Relaxed structures: P-3m1 CaCd2Sb2(0001) on C2/c VS4(11-1)

4 cells of CaCd2Sb2(0001) on 1 of VS4(11-1), with [1-100] along [1-10]; the film is strained by +2.1% and −4.1% in the plane and +0.9% along its normal. The learned potential PET-MAD placed the film on the substrate, for up to three pairs of terminations. DFT then relaxed up to 6 Å on each side of the interface, with the rest of the substrate held and the rest of the film rigid, and the same atoms of each slab alone.

The interface (12 Ca, 24 Cd, 64 S, 24 Sb and 16 V atoms), relaxed in r2SCAN+rVV10:
140
Lattice="8.1908 0 0 0.3857 9.0158 0 0 0 57.6" pbc="T T F"
S 1.699 1.77 7.062
S 8.234 4.47 7.068
S 4.492 8.752 7.093
S 3.173 3.031 7.649
S 5.238 5.632 7.707
S 7.129 3.146 8.132
S 3.028 7.844 8.162
S 7.676 7.788 8.172
V 2.952 1.054 8.942
V 1.176 3.146 8.926
V 7.258 5.567 8.933
V 5.439 7.631 8.955
S 5.195 1.031 9.738
S 1.483 5.374 9.712
S 5.028 5.406 9.711
S 0.947 1.178 10.228
S 7.475 7.574 10.177
S 2.447 2.432 10.794
S 8.229 4.449 10.79
S 4.455 8.747 10.811
S 5.953 3.006 12.621
S 3.532 5.01 12.617
S 1.911 7.703 12.607
S 5.022 6.271 13.158
S 7.114 8.906 13.215
S 0.982 2.04 13.734
S 4.524 2.079 13.7
S 0.79 6.423 13.689
V 6.931 1.88 14.481
V 4.821 4.316 14.48
V 3.043 6.401 14.469
V 0.933 8.836 14.467
S 3.339 8.638 15.249
S 6.882 8.676 15.215
S 7.073 4.293 15.26
S 0.749 1.81 15.733
S 2.841 4.446 15.791
S 5.952 3.013 16.341
S 4.332 5.707 16.331
S 1.911 7.71 16.327
S 3.461 1.954 18.232
S 7.888 6.273 18.246
S 5.467 8.276 18.242
S 6.571 0.521 18.782
S 0.473 3.157 18.84
S 2.339 0.674 19.313
S 6.459 5.345 19.324
S 2.917 5.306 19.358
V 4.592 0.651 20.093
V 2.482 3.087 20.091
V 0.675 5.146 20.106
V 6.756 7.582 20.104
S 0.24 2.927 20.839
S 4.889 2.888 20.873
S 0.818 7.559 20.884
S 2.684 5.077 21.357
S 4.777 7.712 21.415
S 3.46 1.96 21.951
S 7.887 6.279 21.965
S 6.266 8.973 21.955
S 1.199 0.469 23.809
S 6.947 2.495 23.814
S 5.319 5.201 23.819
S 0.275 3.758 24.299
S 2.326 6.353 24.524
S 4.794 8.556 24.923
S 8.342 8.581 24.912
S 4.242 3.928 24.967
V 6.515 3.914 25.649
V 8.262 1.821 25.651
V 4.38 6.355 25.7
V 2.57 8.388 25.692
S 2.337 1.8 26.432
S 6.807 6.16 26.397
S 2.178 6.206 26.557
S 4.591 8.363 26.943
S 6.324 2.003 27.041
S 1.183 0.518 27.5
S 7.868 3.262 27.465
S 5.395 5.285 27.568
Cd 5.614 2.117 30.101
Cd 5.8 6.566 30.082
Cd 1.519 4.372 30.208
Cd 1.805 8.93 30.196
Sb 3.086 6.573 30.711
Sb 2.942 2.126 30.815
Sb 7.269 8.798 30.763
Sb 7.065 4.3 31.011
Ca 0.357 6.591 32.748
Ca 4.563 8.82 32.711
Ca 0.17 2.025 32.763
Ca 4.34 4.338 32.774
Sb 5.651 2.031 34.562
Sb 1.649 4.289 34.563
Sb 5.846 6.549 34.564
Sb 1.858 8.79 34.555
Cd 2.961 1.991 35.588
Cd 7.153 4.245 35.588
Cd 3.154 6.499 35.588
Cd 7.346 8.752 35.588
Cd 5.61 2.073 37.531
Cd 1.611 4.327 37.531
Cd 5.803 6.581 37.531
Cd 1.804 8.835 37.531
Sb 2.917 2.038 38.573
Sb 7.109 4.292 38.573
Sb 3.11 6.546 38.573
Sb 7.302 8.8 38.573
Ca 0.19 2.032 40.382
Ca 4.382 4.286 40.382
Ca 0.383 6.54 40.382
Ca 4.574 8.794 40.382
Sb 5.654 2.025 42.191
Sb 1.655 4.279 42.191
Sb 5.847 6.533 42.191
Sb 1.848 8.787 42.191
Cd 2.961 1.991 43.233
Cd 7.153 4.245 43.233
Cd 3.154 6.499 43.233
Cd 7.346 8.752 43.233
Cd 5.61 2.073 45.176
Cd 1.611 4.327 45.176
Cd 5.803 6.581 45.176
Cd 1.804 8.835 45.176
Sb 2.917 2.038 46.218
Sb 7.109 4.292 46.218
Sb 3.11 6.546 46.218
Sb 7.302 8.8 46.218
Ca 0.208 2.011 48.006
Ca 4.4 4.265 48.006
Ca 0.401 6.519 48.006
Ca 4.593 8.773 48.006
Sb 5.67 2.014 49.973
Sb 1.671 4.269 49.973
Sb 5.863 6.522 49.973
Sb 1.864 8.776 49.973
Cd 2.99 1.967 50.571
Cd 7.182 4.22 50.571
Cd 3.183 6.474 50.571
Cd 7.375 8.728 50.571

The strained slab of P-3m1 CaCd2Sb2(0001) alone (12 Ca, 24 Cd and 24 Sb atoms), relaxed in r2SCAN+rVV10:
60
Lattice="8.1908 0 0 0.3857 9.0158 0 0 0 33.6" pbc="T T F"
Cd 5.587 2.089 6.617
Cd 1.588 4.342 6.617
Cd 5.78 6.597 6.617
Cd 1.781 8.85 6.617
Sb 2.902 2.039 7.21
Sb 7.094 4.294 7.21
Sb 3.095 6.547 7.21
Sb 7.287 8.802 7.21
Ca 0.162 2.046 9.162
Ca 4.354 4.299 9.162
Ca 0.355 6.553 9.161
Ca 4.547 8.807 9.162
Sb 5.655 2.019 10.968
Sb 1.656 4.273 10.968
Sb 5.848 6.527 10.968
Sb 1.849 8.781 10.968
Cd 2.963 1.977 11.994
Cd 7.154 4.231 11.994
Cd 3.155 6.485 11.994
Cd 7.347 8.739 11.994
Cd 5.611 2.059 13.937
Cd 1.613 4.313 13.937
Cd 5.804 6.567 13.937
Cd 1.805 8.821 13.937
Sb 2.918 2.024 14.979
Sb 7.11 4.278 14.979
Sb 3.111 6.532 14.979
Sb 7.303 8.786 14.979
Ca 0.191 2.018 16.788
Ca 4.383 4.272 16.788
Ca 0.384 6.526 16.788
Ca 4.576 8.78 16.788
Sb 5.655 2.011 18.598
Sb 1.656 4.265 18.598
Sb 5.848 6.519 18.598
Sb 1.849 8.773 18.598
Cd 2.963 1.977 19.639
Cd 7.154 4.231 19.639
Cd 3.155 6.485 19.639
Cd 7.347 8.739 19.639
Cd 5.611 2.059 21.582
Cd 1.613 4.313 21.582
Cd 5.804 6.567 21.582
Cd 1.805 8.821 21.582
Sb 2.918 2.024 22.624
Sb 7.11 4.278 22.624
Sb 3.111 6.532 22.624
Sb 7.303 8.786 22.624
Ca 0.21 1.997 24.412
Ca 4.401 4.251 24.412
Ca 0.403 6.505 24.412
Ca 4.594 8.759 24.412
Sb 5.671 2.001 26.379
Sb 1.672 4.255 26.379
Sb 5.864 6.509 26.379
Sb 1.865 8.762 26.379
Cd 2.991 1.953 26.977
Cd 7.183 4.207 26.977
Cd 3.184 6.46 26.977
Cd 7.376 8.714 26.977
